Relaxed point defects in Ti3VC4 (Cmmm)

Each is one defect in a periodic cell, named by the atoms that it adds and removes. Nearby atoms may have rearranged, and its site needn't be the most stable one. Unless it was free, the lattice is the bulk crystal's, which may come from another functional.

O in place of one C atom (C47OTi36V12), relaxed in r2SCAN:
96
Lattice="6.0568 -8.5467 0 6.0568 8.5467 0 -6.0568 0 9.075" pbc="T T T"
O 6.06 -6.452 0.001
Ti 3.044 -4.269 0.001
Ti 9.075 -4.269 0.001
V 6.06 -4.095 0.002
C 6.059 -2.175 0.001
C 3.024 -2.103 0.001
C 9.094 -2.103 0.001
V 3.017 -0.001 0.001
Ti 6.059 0.016 0.001
V 9.102 0 0.001
C 3.014 2.109 0.001
C 9.104 2.109 0.001
C 6.059 2.169 0.001
V 6.059 4.253 0.001
C 6.059 6.391 0.001
Ti 6.059 8.472 0.001
Ti 4.521 -6.422 1.539
C 4.596 -4.27 1.5
C 7.522 -4.27 1.5
Ti 1.517 -2.146 1.518
Ti 4.528 -2.114 1.529
Ti 7.591 -2.113 1.529
C 1.546 0.003 1.506
C 4.508 0.003 1.515
C 7.611 0.003 1.515
C 10.573 0.003 1.506
Ti 1.541 2.125 1.539
Ti 4.547 2.139 1.514
Ti 7.571 2.139 1.514
C 4.583 4.272 1.513
C 7.536 4.272 1.513
Ti 4.544 6.401 1.518
C 3.043 -6.434 3.016
Ti 3.025 -4.27 3.031
V 6.059 -4.273 2.999
C 0.003 -2.169 3.028
C 6.059 -2.158 3.028
C 3.03 -2.108 3.024
Ti 0.003 -0.001 3.026
V 3.045 -0.005 3.043
Ti 6.06 0.002 3.026
V 9.075 -0.005 3.043
C 3.02 2.113 3.016
C 0.003 2.163 3.01
C 6.06 2.167 3.031
Ti 3.038 4.276 3.032
V 6.06 4.278 3.028
C 3.032 6.439 3.023
Ti 1.516 -6.405 4.536
C 1.482 -4.273 4.54
C 4.579 -4.273 4.537
Ti -1.508 -2.14 4.539
Ti 1.513 -2.14 4.539
Ti 4.549 -2.14 4.538
C -1.554 0.001 4.541
C 1.559 0.001 4.541
C 4.502 0.001 4.535
C 7.616 0.001 4.536
Ti -1.511 2.141 4.541
Ti 1.516 2.141 4.541
Ti 4.546 2.141 4.536
C 1.482 4.274 4.537
C 4.579 4.274 4.539
Ti 1.513 6.407 4.537
Ti 3.038 -4.27 6.045
C 0.003 -2.158 6.049
C 6.059 -2.169 6.048
V -3.012 -0.005 6.034
V 3.018 -0.005 6.034
C 0.003 2.167 6.046
V 0.003 4.278 6.049
Ti 3.025 4.277 6.046
C 3.02 -6.434 6.061
V 0.003 -4.273 6.077
C 3.032 -2.108 6.053
Ti 0.003 0.002 6.051
Ti 6.06 -0.001 6.051
C 3.043 2.113 6.061
C 6.06 2.163 6.067
C 3.03 6.439 6.053
Ti 1.541 -6.422 7.538
Ti -1.529 -2.114 7.548
Ti 1.534 -2.113 7.548
Ti 4.521 2.125 7.538
C -1.461 -4.27 7.576
C 1.466 -4.27 7.577
Ti 4.544 -2.146 7.559
C -4.511 0.003 7.571
C -1.549 0.003 7.562
C 1.554 0.003 7.562
C 4.516 0.003 7.571
Ti -1.51 2.139 7.562
Ti 1.515 2.139 7.562
C -1.474 4.272 7.564
C 1.479 4.272 7.563
Ti 1.518 6.401 7.559

Cl in place of one C atom (C47ClTi36V12), relaxed in r2SCAN:
96
Lattice="6.0568 -8.5467 0 6.0568 8.5467 0 -6.0568 0 9.075" pbc="T T T"
C 6.052 -6.383 0.004
C 9.082 -2.116 0
Ti 6.099 0 0.003
V 9.055 0 0.007
C 9.082 2.116 0
C 6.052 6.383 0.004
Ti 4.536 -6.401 1.512
C 4.574 -4.262 1.512
C 7.536 -4.227 1.512
Ti 1.469 -2.345 1.512
Ti 4.522 -2.113 1.512
Ti 7.571 -2.125 1.512
Cl 1.58 0 1.512
C 4.499 0 1.512
C 7.605 0 1.512
C 10.557 0 1.512
Ti 4.522 2.113 1.512
Ti 7.571 2.125 1.512
Ti 1.469 2.345 1.512
C 7.536 4.227 1.512
C 4.574 4.262 1.512
Ti 4.536 6.401 1.512
C 3.025 -6.431 3.025
Ti 3.037 -4.291 3.035
V 6.035 -4.231 3.047
C -0.005 -2.164 3.021
C 6.058 -2.172 3.029
C 3.026 -2.1 3.036
Ti 6.099 0 3.022
V 9.055 0 3.018
C 3.026 2.1 3.036
C -0.005 2.164 3.021
C 6.058 2.172 3.029
V 6.035 4.231 3.047
Ti 3.037 4.291 3.035
C 3.025 6.431 3.025
Ti -0.162 0 3.142
V 3.19 0 3.273
Ti 1.518 -6.399 4.54
Ti 4.533 -6.392 4.547
C 1.476 -4.278 4.543
C 4.58 -4.27 4.53
Ti 1.518 -2.134 4.54
C 1.563 0 4.523
C 7.613 0 4.54
Ti 1.518 2.134 4.54
C 1.476 4.278 4.543
C 4.58 4.27 4.53
Ti 1.518 6.399 4.54
Ti 4.533 6.392 4.547
Ti 4.564 -2.163 4.56
C -1.574 0 4.56
C 4.544 0 4.565
Ti 4.564 2.163 4.56
C 3.029 -6.428 6.039
V 0.019 -4.273 6.05
Ti 3.029 -4.273 6.05
C 0.004 -2.168 6.046
V -3.04 0 5.985
Ti 6.073 0 6.043
C 0.004 2.168 6.046
V 0.019 4.273 6.05
Ti 3.029 4.273 6.05
C 3.029 6.428 6.039
C 6.061 -2.168 6.054
C 3.029 -2.119 6.061
Ti 0.016 0 6.057
V 3.017 0 6.115
C 3.029 2.119 6.061
C 6.061 2.168 6.054
Ti -1.492 -2.163 7.54
C -1.513 0 7.535
C 4.483 0 7.54
Ti -1.492 2.163 7.54
Ti 1.518 -6.412 7.56
C -1.477 -4.27 7.57
C 1.476 -4.268 7.557
Ti 4.533 -2.154 7.553
Ti 1.518 -2.148 7.559
C -4.494 0 7.577
C 1.556 0 7.56
Ti 1.518 2.148 7.559
Ti 4.533 2.154 7.553
C -1.477 4.27 7.57
C 1.476 4.268 7.557
Ti 1.518 6.412 7.56
V -2.866 0 8.827
Ti 5.895 0 8.958
Ti 3.037 -4.256 9.064
V -0.022 -4.231 9.053
C 0.002 -2.172 9.071
C -3.031 -2.1 9.064
C -3.031 2.1 9.064
C 0.002 2.172 9.071
V -0.022 4.231 9.053
Ti 3.037 4.256 9.064

P in place of one C atom (C47PTi36V12), relaxed in r2SCAN:
96
Lattice="6.0568 -8.5467 0 6.0568 8.5467 0 -6.0568 0 9.075" pbc="T T T"
C 9.081 -2.113 0.002
Ti 6.074 0 0.001
V 9.064 0 0.007
C 9.081 2.113 0.002
Ti 4.531 -6.4 1.512
C 4.576 -4.265 1.512
C 7.53 -4.233 1.512
Ti 1.488 -2.281 1.512
Ti 4.535 -2.121 1.512
Ti 7.568 -2.13 1.512
P 1.609 0 1.512
C 4.526 0 1.512
C 7.605 0 1.512
C 10.548 0 1.512
Ti 4.535 2.121 1.512
Ti 7.568 2.13 1.512
Ti 1.488 2.281 1.512
C 7.53 4.233 1.512
C 4.576 4.265 1.512
Ti 4.531 6.4 1.512
C 3.024 -6.434 3.023
Ti 3.033 -4.278 3.033
V 6.043 -4.252 3.038
C -0.009 -2.178 3.029
C 6.057 -2.168 3.027
C 3.034 -2.116 3.046
Ti 6.074 0 3.024
V 9.064 0 3.018
C 3.034 2.116 3.046
C -0.009 2.178 3.029
C 6.057 2.168 3.027
Ti 3.033 4.278 3.033
V 6.043 4.252 3.038
C 3.024 6.434 3.023
Ti -0.107 0 3.099
V 3.127 0 3.227
Ti 1.516 -6.402 4.537
Ti 4.537 -6.395 4.54
C 1.476 -4.277 4.541
C 4.58 -4.271 4.537
Ti 1.514 -2.144 4.549
C 1.562 0 4.546
C 7.612 0 4.537
Ti 1.514 2.144 4.549
C 1.476 4.277 4.541
C 4.58 4.271 4.537
Ti 1.516 6.402 4.537
Ti 4.537 6.395 4.54
Ti 4.555 -2.152 4.553
C -1.57 0 4.554
C 4.539 0 4.569
Ti 4.555 2.152 4.553
C 3.028 -6.43 6.037
V 0.009 -4.273 6.05
Ti 3.03 -4.273 6.05
C 0.003 -2.168 6.048
V -3.034 0 5.999
Ti 6.071 0 6.048
C 0.003 2.168 6.048
V 0.009 4.273 6.05
Ti 3.03 4.273 6.05
C 3.028 6.43 6.037
C 6.06 -2.168 6.052
C 3.028 -2.116 6.063
Ti 0.014 0 6.052
V 3.023 0 6.101
C 3.028 2.116 6.063
C 6.06 2.168 6.052
Ti -1.502 -2.152 7.547
C -1.518 0 7.531
C 4.487 0 7.546
Ti -1.502 2.152 7.547
Ti 1.514 -6.402 7.551
C -1.477 -4.271 7.563
C 1.476 -4.27 7.559
Ti 4.537 -2.152 7.56
Ti 1.516 -2.144 7.563
C -4.495 0 7.554
C 1.555 0 7.563
Ti 1.516 2.144 7.563
Ti 4.537 2.152 7.56
C -1.477 4.271 7.563
C 1.476 4.27 7.559
Ti 1.514 6.402 7.551
V -2.929 0 8.873
Ti 5.95 0 9.001
C -0.009 -6.369 9.071
V -0.014 -4.252 9.062
Ti 3.033 -4.269 9.067
C 0 -2.168 9.073
C -3.022 -2.116 9.054
C -3.022 2.116 9.054
C 0 2.168 9.073
V -0.014 4.252 9.062
Ti 3.033 4.269 9.067
C -0.009 6.369 9.071

B in place of one C atom (BC47Ti36V12), relaxed in r2SCAN:
96
Lattice="6.0568 -8.5467 0 6.0568 8.5467 0 -6.0568 0 9.075" pbc="T T T"
C 6.058 -2.166 0
C 9.084 -2.108 0
Ti 6.057 0 0.001
V 9.084 0 0.003
C 9.084 2.108 0
C 6.058 2.166 0
Ti 4.545 -6.411 1.512
C 4.581 -4.274 1.512
C 7.534 -4.268 1.512
Ti 1.512 -2.183 1.512
Ti 4.54 -2.138 1.512
Ti 7.57 -2.136 1.512
B 1.57 0 1.512
C 4.507 0 1.512
C 7.61 0 1.512
C 10.555 0 1.512
Ti 4.54 2.138 1.512
Ti 7.57 2.136 1.512
Ti 1.512 2.183 1.512
C 4.581 4.274 1.512
C 7.534 4.268 1.512
Ti 4.545 6.411 1.512
C 3.027 -6.438 3.025
Ti 3.032 -4.277 3.028
V 6.054 -4.273 3.03
C -0.004 -2.172 3.029
C 6.058 -2.166 3.025
C 3.031 -2.114 3.027
V 3.048 0 3.043
Ti 6.057 0 3.024
V 9.084 0 3.022
C 3.031 2.114 3.027
C -0.004 2.172 3.029
C 6.058 2.166 3.025
Ti 3.032 4.277 3.028
V 6.054 4.273 3.03
C 3.027 6.438 3.025
Ti -0.028 0 3.05
Ti 1.515 -6.41 4.538
Ti 4.542 -6.406 4.54
C 1.476 -4.275 4.54
C 4.581 -4.274 4.538
Ti 1.514 -2.137 4.535
Ti 4.543 -2.14 4.537
C -1.554 0 4.54
C 1.552 0 4.542
C 4.509 0 4.542
C 7.609 0 4.538
Ti 1.514 2.137 4.535
Ti 4.543 2.14 4.537
C 1.476 4.275 4.54
C 4.581 4.274 4.538
Ti 1.515 6.41 4.538
Ti 4.542 6.406 4.54
V 0.002 -4.273 6.05
Ti 3.028 -4.273 6.05
C 6.058 -2.167 6.049
C 3.028 -2.109 6.05
V 3.025 0 6.045
Ti 6.062 0 6.048
C 3.028 2.109 6.05
C 6.058 2.167 6.049
V 0.002 4.273 6.05
Ti 3.028 4.273 6.05
C 3.028 -6.438 6.05
C 0.001 -2.167 6.051
V -3.032 0 6.055
Ti 0.005 0 6.052
C 0.001 2.167 6.051
C 3.028 6.438 6.05
Ti 1.514 -6.41 7.565
C -1.476 -4.274 7.562
C 1.476 -4.272 7.56
Ti -1.514 -2.14 7.563
Ti 1.515 -2.137 7.562
Ti 4.542 -2.14 7.56
C -4.505 0 7.557
C -1.548 0 7.558
C 1.553 0 7.562
C 4.503 0 7.56
Ti -1.514 2.14 7.563
Ti 1.515 2.137 7.562
Ti 4.542 2.14 7.56
C -1.476 4.274 7.562
C 1.476 4.272 7.56
Ti 1.514 6.41 7.565
Ti 6.028 0 9.05
C -0.004 -6.375 9.071
Ti -3.025 -4.277 9.072
V -0.003 -4.273 9.07
C -3.026 -2.114 9.073
V -3.008 0 9.057
C -3.026 2.114 9.073
Ti -3.025 4.277 9.072
V -0.003 4.273 9.07
C -0.004 6.375 9.071

Si in place of one C atom (C47SiTi36V12), relaxed in r2SCAN:
96
Lattice="6.0568 -8.5467 0 6.0568 8.5467 0 -6.0568 0 9.075" pbc="T T T"
C 9.08 -2.113 0.004
Ti 6.07 0 0.002
V 9.065 0 0.013
C 9.08 2.113 0.004
Ti 4.534 -6.402 1.512
C 4.575 -4.266 1.512
C 7.528 -4.231 1.512
Ti 1.485 -2.309 1.512
Ti 4.528 -2.119 1.512
Ti 7.566 -2.131 1.512
Si 1.645 0 1.512
C 4.52 0 1.512
C 7.605 0 1.512
C 10.546 0 1.512
Ti 4.528 2.119 1.512
Ti 7.566 2.131 1.512
Ti 1.485 2.309 1.512
C 7.528 4.231 1.512
C 4.575 4.266 1.512
Ti 4.534 6.402 1.512
C 3.023 -6.434 3.021
Ti 3.035 -4.279 3.035
V 6.04 -4.255 3.039
C -0.01 -2.179 3.031
C 6.056 -2.167 3.026
C 3.033 -2.114 3.046
Ti 6.07 0 3.023
V 9.065 0 3.012
C 3.033 2.114 3.046
C -0.01 2.179 3.031
C 6.056 2.167 3.026
Ti 3.035 4.279 3.035
V 6.04 4.255 3.039
C 3.023 6.434 3.021
Ti -0.112 0 3.106
V 3.143 0 3.245
Ti 1.515 -6.402 4.536
Ti 4.539 -6.392 4.538
C 1.475 -4.277 4.543
C 4.579 -4.272 4.538
Ti 1.514 -2.145 4.547
C -1.57 0 4.55
C 7.613 0 4.537
Ti 1.514 2.145 4.547
C 1.475 4.277 4.543
C 4.579 4.272 4.538
Ti 1.515 6.402 4.536
Ti 4.539 6.392 4.538
Ti 4.555 -2.156 4.554
C 1.564 0 4.552
C 4.543 0 4.579
Ti 4.555 2.156 4.554
C 3.027 -6.43 6.034
V 0.007 -4.273 6.05
Ti 3.028 -4.273 6.05
C 0.005 -2.168 6.048
V -3.036 0 5.994
Ti 6.076 0 6.05
C 0.005 2.168 6.048
V 0.007 4.273 6.05
Ti 3.028 4.273 6.05
C 3.027 6.43 6.034
C 6.061 -2.168 6.052
C 3.027 -2.117 6.066
Ti 0.019 0 6.05
V 3.021 0 6.106
C 3.027 2.117 6.066
C 6.061 2.168 6.052
Ti -1.502 -2.156 7.546
C -4.493 0 7.548
C -1.514 0 7.521
Ti -1.502 2.156 7.546
Ti 1.514 -6.402 7.553
C -1.478 -4.272 7.562
C 1.475 -4.27 7.557
Ti 4.539 -2.155 7.562
Ti 1.515 -2.144 7.564
C 1.556 0 7.563
C 4.487 0 7.55
Ti 1.515 2.144 7.564
Ti 4.539 2.155 7.562
C -1.478 4.272 7.562
C 1.475 4.27 7.557
Ti 1.514 6.402 7.553
V -2.914 0 8.855
Ti 5.945 0 8.994
C -0.01 -6.367 9.069
V -0.017 -4.255 9.061
Ti 3.035 -4.268 9.065
C -0.001 -2.167 9.074
C -3.024 -2.114 9.054
C -3.024 2.114 9.054
C -0.001 2.167 9.074
V -0.017 4.255 9.061
Ti 3.035 4.268 9.065
C -0.01 6.367 9.069

F in place of one C atom (C47FTi36V12), relaxed in r2SCAN:
96
Lattice="6.0568 -8.5467 0 6.0568 8.5467 0 -6.0568 0 9.075" pbc="T T T"
C 6.06 -6.397 0.01
C 3.019 -2.079 0.001
C 9.083 -2.118 0.002
Ti 6.104 0 0.005
V 9.062 0 0.009
C 3.019 2.079 0.001
C 9.083 2.118 0.002
C 6.06 6.397 0.01
Ti 4.543 -6.407 1.512
C 4.577 -4.264 1.512
C 7.537 -4.276 1.512
Ti 1.485 -2.264 1.512
Ti 4.516 -2.107 1.512
Ti 7.572 -2.138 1.512
F 1.436 0 1.512
C 4.472 0 1.512
C 7.606 0 1.512
C 10.57 0 1.512
Ti 4.516 2.107 1.512
Ti 7.572 2.138 1.512
Ti 1.485 2.264 1.512
C 4.577 4.264 1.512
C 7.537 4.276 1.512
Ti 4.543 6.407 1.512
C 3.027 -6.428 3.023
Ti 3.035 -4.285 3.032
V 6.038 -4.243 3.039
C 6.061 -2.175 3.027
C 0.003 -2.15 3.015
C 3.019 -2.079 3.024
Ti 6.104 0 3.02
V 9.062 0 3.016
C 0.003 2.15 3.015
C 3.019 2.079 3.024
C 6.061 2.175 3.027
V 6.038 4.243 3.039
Ti 3.035 4.285 3.032
C 3.027 6.428 3.023
Ti -0.119 0 3.114
V 3.18 0 3.228
Ti 1.517 -6.398 4.539
Ti 4.536 -6.397 4.545
C 1.476 -4.274 4.541
C 4.58 -4.27 4.526
Ti 1.52 -2.125 4.531
C -1.553 0 4.541
C 1.56 0 4.513
C 4.515 0 4.536
C 7.614 0 4.541
Ti 1.52 2.125 4.531
C 1.476 4.274 4.541
C 4.58 4.27 4.526
Ti 1.517 6.398 4.539
Ti 4.536 6.397 4.545
Ti 4.564 -2.164 4.558
Ti 4.564 2.164 4.558
C 3.031 -6.431 6.04
V 0.02 -4.273 6.05
Ti 3.028 -4.273 6.05
C 0.003 -2.166 6.047
V -3.04 0 5.984
Ti 6.072 0 6.044
C 0.003 2.166 6.047
V 0.02 4.273 6.05
Ti 3.028 4.273 6.05
C 3.031 6.431 6.04
C 6.06 -2.166 6.053
C 3.031 -2.116 6.06
Ti 0.015 0 6.056
V 3.017 0 6.116
C 3.031 2.116 6.06
C 6.06 2.166 6.053
Ti -1.493 -2.164 7.542
Ti -1.493 2.164 7.542
Ti 1.52 -6.422 7.569
C -1.477 -4.27 7.574
C 1.476 -4.273 7.559
Ti 1.517 -2.149 7.561
Ti 4.536 -2.15 7.555
C -4.497 0 7.587
C -1.542 0 7.564
C 1.557 0 7.558
C 4.504 0 7.559
Ti 1.517 2.149 7.561
Ti 4.536 2.15 7.555
C -1.477 4.27 7.574
C 1.476 4.273 7.559
Ti 1.52 6.422 7.569
V -2.877 0 8.872
Ti 5.938 0 8.985
Ti 3.035 -4.261 9.068
V -0.019 -4.243 9.061
C 0.004 -2.175 9.073
C 0.004 2.175 9.073
V -0.019 4.243 9.061
Ti 3.035 4.261 9.068

N in place of one C atom (C47NTi36V12), relaxed in r2SCAN:
96
Lattice="6.0568 -8.5467 0 6.0568 8.5467 0 -6.0568 0 9.075" pbc="T T T"
N 6.057 -6.416 0
Ti 3.031 -4.27 0
Ti 9.083 -4.27 0
V 6.057 -4.196 0
C 6.057 -2.181 0
C 3.025 -2.106 0
C 9.089 -2.106 0
V 3.025 -0.002 0
Ti 6.057 0.002 0
V 9.089 -0.002 0
C 3.017 2.109 0
C 9.097 2.109 0
C 6.057 2.167 0
V 6.057 4.258 0
C 6.057 6.389 0
Ti 6.057 8.529 0
Ti 4.551 -6.412 1.505
C 4.585 -4.27 1.507
C 7.528 -4.27 1.507
Ti 1.513 -2.141 1.513
Ti 4.535 -2.129 1.52
Ti 7.579 -2.129 1.52
C 1.548 0.002 1.509
C 4.504 0.001 1.513
C 7.609 0.001 1.513
C 10.566 0.002 1.509
Ti 1.506 2.134 1.505
Ti 4.54 2.135 1.514
Ti 7.574 2.135 1.514
C 4.58 4.271 1.512
C 7.533 4.271 1.512
Ti 4.544 6.406 1.513
C 3.035 -6.438 3.02
Ti 3.027 -4.276 3.026
V 6.057 -4.27 3.018
C 0 -2.167 3.025
C 6.057 -2.164 3.026
C 3.028 -2.109 3.024
Ti 0 -0.002 3.025
V 3.033 0 3.031
Ti 6.057 0.001 3.025
V 9.081 0 3.031
C 3.022 2.109 3.02
C 0 2.164 3.014
C 6.057 2.165 3.027
Ti 3.03 4.271 3.026
V 6.057 4.271 3.025
C 3.029 6.438 3.024
Ti 1.515 -6.41 4.539
Ti 4.542 -6.41 4.536
C 1.477 -4.275 4.539
C 4.58 -4.275 4.536
Ti 1.514 -2.139 4.537
Ti 4.543 -2.139 4.538
C -1.554 0 4.538
C 1.554 0 4.538
C 4.503 0 4.537
C 7.611 0 4.537
Ti 1.515 2.137 4.536
Ti 4.542 2.137 4.539
C 1.477 4.272 4.536
C 4.58 4.272 4.539
Ti 1.514 6.408 4.538
Ti 4.543 6.408 4.537
Ti 3.03 -4.276 6.049
C 0 -2.164 6.049
V -3.024 0 6.044
Ti 0 0.001 6.05
V 3.024 0 6.044
Ti 6.057 -0.002 6.05
C 0 2.165 6.048
V 0 4.271 6.05
Ti 3.027 4.271 6.049
C 3.022 -6.438 6.055
V 0 -4.27 6.057
C 6.057 -2.167 6.05
C 3.029 -2.109 6.051
C 3.035 2.109 6.055
C 6.057 2.164 6.061
C 3.028 6.438 6.051
Ti 1.506 -6.412 7.57
C -1.471 -4.27 7.568
C 1.471 -4.27 7.568
Ti -1.522 -2.129 7.555
Ti 1.522 -2.129 7.555
Ti 4.544 -2.141 7.562
C -4.509 0.002 7.566
C -1.553 0.001 7.562
C 1.553 0.001 7.562
C 4.509 0.002 7.566
Ti -1.517 2.135 7.561
Ti 1.517 2.135 7.561
Ti 4.551 2.134 7.57
C -1.477 4.271 7.563
C 1.477 4.271 7.563
Ti 1.513 6.406 7.562

As in place of one C atom (AsC47Ti36V12), relaxed in r2SCAN:
96
Lattice="6.0568 -8.5467 0 6.0568 8.5467 0 -6.0568 0 9.075" pbc="T T T"
C 9.08 -2.113 0.003
Ti 6.077 0 0
V 9.06 0 0.007
C 9.08 2.113 0.003
Ti 4.529 -6.398 1.512
C 4.575 -4.263 1.512
C 7.53 -4.218 1.512
Ti 1.476 -2.323 1.512
Ti 4.53 -2.116 1.512
Ti 7.567 -2.125 1.512
As 1.626 0 1.512
C 4.527 0 1.512
C 7.604 0 1.512
C 10.545 0 1.512
Ti 4.53 2.116 1.512
Ti 7.567 2.125 1.512
Ti 1.476 2.323 1.512
C 7.53 4.218 1.512
C 4.575 4.263 1.512
Ti 4.529 6.398 1.512
C 3.023 -6.433 3.022
Ti 3.034 -4.28 3.035
V 6.038 -4.245 3.041
C -0.012 -2.181 3.029
C 6.056 -2.168 3.028
Ti 6.077 0 3.025
V 9.06 0 3.018
C -0.012 2.181 3.029
C 6.056 2.168 3.028
V 6.038 4.245 3.041
Ti 3.034 4.28 3.035
C 3.023 6.433 3.022
C 3.035 -2.117 3.05
Ti -0.134 0 3.115
C 3.035 2.117 3.05
V 3.151 0 3.274
Ti 1.517 -6.401 4.538
Ti 4.537 -6.391 4.54
C 1.476 -4.278 4.542
C 4.58 -4.271 4.537
Ti 1.515 -2.146 4.549
C 1.565 0 4.546
C 7.613 0 4.537
Ti 1.515 2.146 4.549
C 1.476 4.278 4.542
C 4.58 4.271 4.537
Ti 1.517 6.401 4.538
Ti 4.537 6.391 4.54
Ti 4.559 -2.156 4.558
C -1.577 0 4.558
C 4.554 0 4.583
Ti 4.559 2.156 4.558
C 3.029 -6.428 6.034
V 0.012 -4.273 6.05
Ti 3.03 -4.273 6.05
C 0.005 -2.168 6.047
V -3.034 0 5.989
Ti 0.021 0 6.05
C 0.005 2.168 6.047
V 0.012 4.273 6.05
Ti 3.03 4.273 6.05
C 3.029 6.428 6.034
C 6.062 -2.168 6.053
C 3.029 -2.118 6.066
V 3.023 0 6.111
Ti 6.077 0 6.05
C 3.029 2.118 6.066
C 6.062 2.168 6.053
Ti -1.498 -2.156 7.542
C -1.503 0 7.517
C 4.48 0 7.542
Ti -1.498 2.156 7.542
Ti 1.515 -6.401 7.551
C -1.477 -4.271 7.563
C 1.476 -4.269 7.558
Ti 4.537 -2.156 7.56
Ti 1.517 -2.145 7.562
C -4.492 0 7.553
C 1.556 0 7.563
Ti 1.517 2.145 7.562
Ti 4.537 2.156 7.56
C -1.477 4.271 7.563
C 1.476 4.269 7.558
Ti 1.515 6.401 7.551
V -2.906 0 8.826
C -3.022 -2.117 9.05
Ti 5.923 0 8.985
C -3.022 2.117 9.05
C -0.012 -6.366 9.071
Ti 3.034 -4.267 9.065
V -0.019 -4.245 9.059
C 0 -2.168 9.072
C 0 2.168 9.072
V -0.019 4.245 9.059
Ti 3.034 4.267 9.065
C -0.012 6.366 9.071

Se in place of one C atom (C47SeTi36V12), relaxed in r2SCAN:
96
Lattice="6.0568 -8.5467 0 6.0568 8.5467 0 -6.0568 0 9.075" pbc="T T T"
C 6.047 -6.368 0
C 9.083 -2.113 0.002
Ti 6.09 0.001 0
V 9.057 0.001 0.005
C 9.083 2.116 0.002
C 6.047 6.371 0
Ti 4.529 -6.394 1.513
C 4.575 -4.259 1.513
C 7.535 -4.211 1.513
Ti 1.466 -2.341 1.513
Ti 4.53 -2.112 1.513
Ti 7.571 -2.12 1.513
Se 1.627 0.001 1.513
C 4.523 0.002 1.513
C 7.606 0.001 1.513
C 10.549 0.001 1.513
Ti 4.53 2.115 1.513
Ti 7.571 2.123 1.513
Ti 1.466 2.344 1.513
C 7.535 4.214 1.513
C 4.575 4.262 1.513
Ti 4.529 6.397 1.513
C 3.026 -6.431 3.025
Ti 3.037 -4.283 3.036
V 6.038 -4.232 3.046
C -0.01 -2.176 3.027
C 6.06 -2.168 3.03
C 3.035 -2.112 3.05
Ti 6.09 0.001 3.027
V 9.057 0.001 3.022
C 3.035 2.115 3.05
C -0.01 2.178 3.027
C 6.06 2.17 3.03
V 6.038 4.235 3.046
Ti 3.036 4.286 3.036
C 3.026 6.434 3.025
Ti -0.151 0.001 3.126
V 3.173 0.002 3.295
Ti 1.521 -6.399 4.541
Ti 4.537 -6.389 4.544
C 1.478 -4.278 4.543
C 4.583 -4.268 4.536
Ti 1.519 -2.142 4.548
C 1.568 0.001 4.538
C 7.616 0.001 4.539
Ti 1.519 2.145 4.548
C 1.478 4.28 4.543
C 4.583 4.271 4.536
Ti 1.521 6.402 4.541
Ti 4.537 6.392 4.544
Ti 4.566 -2.157 4.562
C -1.575 0.001 4.562
C 4.561 0.002 4.584
Ti 4.566 2.16 4.562
C 3.032 -6.426 6.036
C 0.007 -2.167 6.046
V -3.031 0.001 5.987
C 0.007 2.17 6.046
C 3.032 6.429 6.036
V 0.018 -4.272 6.051
Ti 3.034 -4.272 6.051
C 6.064 -2.167 6.056
C 3.032 -2.118 6.066
Ti 0.023 0.002 6.051
V 3.026 0.001 6.115
Ti 6.08 0.001 6.051
C 3.032 2.121 6.066
C 6.064 2.17 6.056
V 0.018 4.275 6.051
Ti 3.034 4.275 6.051
Ti -1.491 -2.157 7.54
C -1.495 0.002 7.518
C 4.481 0.001 7.54
Ti -1.491 2.16 7.54
Ti 1.519 -6.402 7.554
C -1.474 -4.268 7.566
C 1.478 -4.266 7.559
Ti 4.537 -2.155 7.557
Ti 1.521 -2.145 7.561
C -4.488 0.001 7.564
C 1.559 0.001 7.563
Ti 1.521 2.148 7.561
Ti 4.537 2.157 7.558
C -1.474 4.271 7.566
C 1.478 4.269 7.559
Ti 1.519 6.405 7.554
V -2.884 0.002 8.806
Ti 5.906 0.001 8.976
Ti 3.036 -4.261 9.066
V -0.018 -4.232 9.056
C 0.003 -2.168 9.072
C -3.022 -2.112 9.052
C -3.022 2.115 9.052
C 0.003 2.17 9.072
V -0.018 4.235 9.056
Ti 3.037 4.264 9.066
